Relaxed point defects in CoV3N4 (P63/mmc)

Each is one defect in a periodic cell, named by the atoms that it adds and removes. Nearby atoms may have rearranged, and its site needn't be the most stable one. Unless it was free, the lattice is the bulk crystal's, which may come from another functional.

One N vacancy (Co18N71V54, net moment 35.9 μB), relaxed in r2SCAN:
143
Lattice="-8.2509 0 0 4.1255 -7.1455 0 0 0 20.7508" pbc="T T T"
N -1.41 -5.549 1.321
N 1.41 -5.549 1.321
N -5.491 -3.21 1.321
N -2.76 -3.21 1.321
N 0 -3.176 1.329
N -6.901 -0.768 1.321
N -4.125 -0.794 1.333
N -1.35 -0.768 1.321
V -1.383 -7.141 2.527
V 1.383 -7.141 2.527
V -2.729 -4.752 2.545
V 0 -4.764 2.52
V 2.729 -4.752 2.545
V -6.875 -2.381 2.52
V -4.125 -2.391 2.527
V -1.376 -2.381 2.52
V 0 -0.024 2.545
N -4.125 -5.558 3.823
N -1.372 -5.553 3.873
N 1.372 -5.553 3.873
N -5.506 -3.175 3.873
N -2.744 -3.175 3.873
N 0 -3.176 3.876
N -6.878 -0.799 3.873
N -4.125 -0.794 3.88
N -1.373 -0.799 3.873
V -4.125 -7.142 5.172
V -5.498 -4.765 5.172
V -2.753 -4.765 5.172
V 0 -4.763 5.174
V -4.125 -2.381 5.177
V -1.375 -2.382 5.174
V 1.375 -2.382 5.174
V -5.5 0 5.177
V -2.751 0 5.177
N -4.125 -5.558 6.466
N -1.376 -5.557 6.473
N 1.376 -5.557 6.473
N -5.501 -3.176 6.473
N -2.75 -3.176 6.473
N 0 -3.176 6.473
N -6.876 -0.794 6.473
N -4.125 -0.794 6.474
N -1.375 -0.794 6.473
V -2.751 -4.764 7.824
V 0 -4.764 7.825
V 2.751 -4.764 7.824
V -4.125 -2.382 7.827
V -1.375 -2.382 7.825
V 1.375 -2.382 7.825
V -5.501 0 7.827
V -2.75 0 7.827
V 0 0 7.824
N -4.125 -5.558 9.016
N -1.375 -5.557 9.018
N 1.375 -5.557 9.018
N -5.501 -3.176 9.018
N -2.75 -3.176 9.018
N 0 -3.176 9.018
N -6.876 -0.794 9.018
N -4.125 -0.794 9.019
N -1.375 -0.794 9.018
Co -2.751 -4.764 10.365
Co 0 -4.764 10.365
Co 2.751 -4.764 10.365
Co -4.125 -2.382 10.366
Co -1.375 -2.382 10.365
Co 1.375 -2.382 10.365
Co -5.501 0 10.366
Co -2.75 0 10.366
Co 0 0 10.365
N -2.75 -6.351 11.713
N 0 -6.352 11.713
N 2.75 -6.351 11.713
N -4.125 -3.97 11.713
N -1.375 -3.97 11.712
N 1.375 -3.97 11.712
N -5.501 -1.588 11.713
N -2.75 -1.588 11.713
N 0 -1.588 11.712
V -2.751 -4.764 12.907
V 0 -4.764 12.905
V 2.751 -4.764 12.907
V -4.125 -2.382 12.907
V -1.375 -2.382 12.905
V 1.375 -2.382 12.905
V -5.501 0 12.907
V -2.75 0 12.907
V 0 0 12.907
N -2.75 -6.351 14.259
N 0 -6.352 14.258
N 2.75 -6.351 14.259
N -4.125 -3.97 14.259
N -1.376 -3.97 14.257
N 1.376 -3.97 14.257
N -5.5 -1.588 14.258
N -2.75 -1.588 14.258
N 0 -1.587 14.257
V -2.751 -4.764 15.558
V 0 -4.764 15.554
V 2.751 -4.764 15.558
V -4.125 -2.382 15.558
V -1.375 -2.382 15.554
V 1.375 -2.382 15.554
V -5.501 0 15.558
V -2.75 0 15.558
V 0 0.001 15.558
N -2.75 -6.352 16.862
N 0 -6.354 16.856
N 2.75 -6.352 16.862
N -4.125 -3.969 16.862
N -1.376 -3.97 16.851
N 1.376 -3.97 16.851
N -5.499 -1.587 16.856
N -2.752 -1.587 16.856
N 0 -1.587 16.851
V -2.748 -4.763 18.213
V 0 -4.765 18.203
V 2.748 -4.763 18.213
V -6.875 -2.381 18.203
V -4.125 -2.382 18.208
V -1.376 -2.381 18.203
V -5.501 0 18.208
V -2.75 0 18.208
V 0 -0.002 18.213
N 0 -6.35 19.4
N -2.765 -6.343 19.425
N 2.765 -6.343 19.425
N -4.125 -3.987 19.425
N -1.369 -3.966 19.384
N 1.369 -3.966 19.384
N -5.502 -1.588 19.4
N -2.749 -1.588 19.4
N 0 -1.595 19.384
Co -4.125 -7.133 20.747
Co -1.38 -7.143 20.742
Co 1.38 -7.143 20.742
Co -5.49 -4.77 20.747
Co -2.761 -4.77 20.747
Co 0 -4.754 20.734
Co -4.125 -2.388 20.742
Co -1.367 -2.387 20.734
Co 1.367 -2.387 20.734
